Relaxed structures: P63/mmc C(0001) on P63mc GaN(10-10)

16 cells of C(0001) on 5 of GaN(10-10), with [10-10] along [2-423]; the film is strained by +2.3% and −3.5% in the plane and +0.1% along its normal. The learned potential PET-MAD placed the film on the substrate, for up to three pairs of terminations. DFT then relaxed up to 6 Å on each side of the interface, with the rest of the substrate held and the rest of the film rigid, and the same atoms of each slab alone.

The interface (C128Ga70N70), relaxed in r2SCAN+rVV10:
268
Lattice="-6.3647 5.1828 0 -3.1824 -10.3655 0 0 0 44.8" pbc="T T F"
N -6.364 -7.141 6.969
N -3.182 -7.141 6.969
N -6.364 -1.958 6.969
N -3.182 -1.958 6.969
N -6.364 3.224 6.969
Ga -6.366 -5.351 7.233
Ga -3.183 -5.351 7.233
Ga -6.366 -0.168 7.233
Ga -3.183 -0.168 7.233
Ga -6.366 5.015 7.233
Ga -4.772 -7.76 7.774
N -7.957 -4.525 7.848
N -4.774 -4.525 7.848
N -1.592 -4.525 7.848
Ga -7.954 -2.578 7.774
Ga -4.772 -2.578 7.774
Ga -1.59 -2.578 7.774
N -4.774 0.658 7.848
N -1.592 0.658 7.848
Ga -4.772 2.605 7.774
N -4.773 -7.143 9.694
Ga -7.957 -5.203 9.748
Ga -4.774 -5.203 9.748
N -7.955 -1.96 9.694
N -4.773 -1.96 9.694
N -1.59 -1.96 9.694
Ga -7.957 -0.02 9.748
Ga -4.774 -0.02 9.748
Ga -1.592 -0.02 9.748
N -4.773 3.223 9.694
N -3.184 -9.719 10.612
Ga -6.364 -7.76 10.602
Ga -3.181 -7.76 10.602
N -6.367 -4.537 10.612
N -3.184 -4.537 10.612
Ga -6.363 -2.577 10.602
Ga -3.181 -2.577 10.602
N -6.367 0.646 10.612
N -3.184 0.646 10.612
Ga -6.364 2.605 10.602
N -6.365 -7.135 12.451
N -3.182 -7.135 12.451
Ga -6.365 -5.183 12.451
Ga -3.182 -5.183 12.451
N -6.365 -1.953 12.451
N -3.182 -1.953 12.451
Ga -6.365 0 12.451
Ga -3.182 0 12.451
Ga 0 0 12.451
N -6.365 3.23 12.451
Ga -4.774 -7.774 13.369
N -7.956 -4.544 13.369
N -4.774 -4.544 13.369
N -1.591 -4.544 13.369
Ga -7.956 -2.592 13.369
Ga -4.774 -2.592 13.369
Ga -1.591 -2.592 13.369
N -4.774 0.639 13.369
N -1.591 0.639 13.369
Ga -4.774 2.591 13.369
N -4.774 -7.135 15.207
Ga -7.956 -5.183 15.207
Ga -4.774 -5.183 15.207
Ga -1.591 -5.183 15.207
N -7.956 -1.953 15.207
N -4.774 -1.953 15.207
N -1.591 -1.953 15.207
Ga -4.774 0 15.207
Ga -1.591 0 15.207
N -4.774 3.23 15.207
N -3.182 -9.727 16.125
Ga -3.182 -7.774 16.125
N -6.365 -4.544 16.125
N -3.182 -4.544 16.125
Ga -6.365 -2.592 16.125
Ga -3.182 -2.592 16.125
N -6.365 0.639 16.125
N -3.182 0.639 16.125
Ga -6.365 2.591 16.125
Ga -3.182 2.591 16.125
N -6.365 -7.135 17.963
N -3.182 -7.135 17.963
Ga -6.365 -5.183 17.963
Ga -3.182 -5.183 17.963
N -6.365 -1.953 17.963
N -3.182 -1.953 17.963
Ga -6.365 0 17.963
Ga -3.182 0 17.963
Ga 0 0 17.963
N -6.365 3.23 17.963
Ga -4.774 -7.774 18.881
N -7.956 -4.544 18.881
N -4.774 -4.544 18.881
N -1.591 -4.544 18.881
Ga -7.956 -2.592 18.881
Ga -4.774 -2.592 18.881
Ga -1.591 -2.592 18.881
N -4.774 0.639 18.881
N -1.591 0.639 18.881
Ga -4.774 2.591 18.881
N -4.774 -7.129 20.722
Ga -7.955 -5.17 20.729
Ga -4.774 -5.17 20.73
Ga -1.592 -5.17 20.73
N -7.955 -1.946 20.722
N -4.774 -1.946 20.722
N -1.591 -1.947 20.723
Ga -4.774 0.013 20.73
Ga -1.591 0.012 20.729
N -4.774 3.236 20.723
N -3.182 -9.731 21.624
Ga -3.182 -7.792 21.595
N -6.364 -4.548 21.627
N -3.183 -4.548 21.627
Ga -6.364 -2.61 21.596
Ga -3.182 -2.609 21.598
N -6.366 0.635 21.627
N -3.183 0.636 21.625
Ga -6.366 2.573 21.598
Ga -3.183 2.574 21.596
Ga -3.182 -10.342 23.546
N -6.365 -7.106 23.495
N -3.183 -7.106 23.491
N -6.366 -1.924 23.49
N -3.183 -1.924 23.49
Ga -6.368 0.025 23.55
Ga -3.183 0.024 23.547
N -6.366 3.258 23.494
Ga -6.364 -5.157 23.551
Ga -3.183 -5.156 23.551
Ga -4.772 -7.922 24.128
Ga -7.956 -2.736 24.133
Ga -4.774 -2.73 24.137
Ga -1.594 -2.732 24.144
Ga -4.775 2.445 24.134
N -7.957 -4.536 24.338
N -4.773 -4.531 24.344
N -1.593 -4.534 24.345
N -4.775 0.645 24.34
N -1.591 0.645 24.336
C -3.014 -9.014 27.39
C -4.081 -8.14 27.405
C -3.812 -6.739 27.414
C -6.196 -6.42 27.431
C -2.496 -6.193 27.401
C -4.882 -5.869 27.434
C -7.266 -5.549 27.416
C -2.219 -4.799 27.411
C -4.61 -4.473 27.435
C -6.992 -4.153 27.419
C -3.293 -3.933 27.416
C -5.68 -3.603 27.427
C -8.063 -3.284 27.399
C -3.019 -2.536 27.381
C -5.4 -2.206 27.393
C -1.701 -1.987 27.365
C -7.791 -1.885 27.386
C -4.083 -1.656 27.385
C -6.474 -1.336 27.39
C -1.426 -0.588 27.375
C -3.809 -0.258 27.413
C -0.109 -0.044 27.376
C -6.196 0.059 27.416
C -2.493 0.283 27.407
C -4.882 0.607 27.434
C -7.267 0.928 27.413
C -2.216 1.678 27.422
C -4.606 2.002 27.435
C -6.993 2.324 27.39
C -3.288 2.546 27.434
C -5.676 2.873 27.401
C -5.4 4.272 27.389
C -2.863 -9.125 30.774
C -2.588 -7.728 30.773
C -4.976 -7.403 30.782
C -3.658 -6.857 30.778
C -6.047 -6.532 30.784
C -3.384 -5.46 30.78
C -5.768 -5.136 30.783
C -2.066 -4.917 30.778
C -8.158 -4.815 30.776
C -4.452 -4.588 30.782
C -6.841 -4.27 30.779
C -1.793 -3.519 30.776
C -4.176 -3.191 30.778
C -6.567 -2.873 30.778
C -2.86 -2.645 30.774
C -5.251 -2.326 30.778
C -7.636 -2 30.775
C -2.588 -1.248 30.774
C -4.974 -0.93 30.777
C -1.27 -0.703 30.774
C -7.361 -0.604 30.779
C -3.66 -0.38 30.779
C -6.043 -0.058 30.779
C -0.998 0.695 30.774
C -3.383 1.016 30.781
C -5.771 1.339 30.782
C -2.068 1.565 30.78
C -4.454 1.886 30.782
C -6.841 2.209 30.777
C -4.179 3.283 30.782
C -6.567 3.606 30.774
C -5.25 4.153 30.775
C -3.055 -8.957 34.135
C -4.126 -8.086 34.136
C -3.851 -6.69 34.135
C -6.237 -6.366 34.135
C -2.534 -6.143 34.136
C -4.921 -5.819 34.136
C -7.308 -5.495 34.136
C -2.259 -4.746 34.135
C -4.646 -4.423 34.135
C -7.033 -4.099 34.135
C -3.33 -3.875 34.136
C -5.717 -3.551 34.136
C -8.104 -3.227 34.136
C -3.055 -2.479 34.135
C -5.442 -2.155 34.135
C -1.739 -1.932 34.136
C -7.829 -1.831 34.135
C -4.126 -1.608 34.136
C -6.512 -1.284 34.136
C -1.464 -0.536 34.135
C -3.851 -0.212 34.135
C -0.148 0.012 34.136
C -6.237 0.112 34.135
C -2.534 0.336 34.136
C -4.921 0.66 34.136
C -7.308 0.983 34.136
C -2.26 1.732 34.135
C -4.646 2.056 34.135
C -7.033 2.38 34.135
C -3.33 2.603 34.136
C -5.717 2.927 34.136
C -5.442 4.323 34.135
C -2.972 -9.038 37.688
C -2.697 -7.642 37.688
C -5.083 -7.318 37.688
C -3.767 -6.771 37.688
C -6.154 -6.447 37.688
C -3.492 -5.375 37.688
C -5.879 -5.051 37.688
C -2.176 -4.827 37.688
C -8.266 -4.727 37.688
C -4.563 -4.504 37.688
C -6.95 -4.18 37.688
C -1.901 -3.431 37.688
C -4.288 -3.107 37.688
C -6.675 -2.783 37.688
C -2.972 -2.56 37.688
C -5.358 -2.236 37.688
C -7.745 -1.912 37.688
C -2.697 -1.164 37.688
C -5.083 -0.84 37.688
C -1.381 -0.616 37.688
C -7.47 -0.516 37.688
C -3.767 -0.293 37.688
C -6.154 0.031 37.688
C -1.105 0.78 37.688
C -3.492 1.104 37.688
C -5.879 1.427 37.688
C -2.176 1.651 37.688
C -4.563 1.975 37.688
C -6.95 2.299 37.688
C -4.288 3.371 37.688
C -6.675 3.695 37.688
C -5.358 4.242 37.688
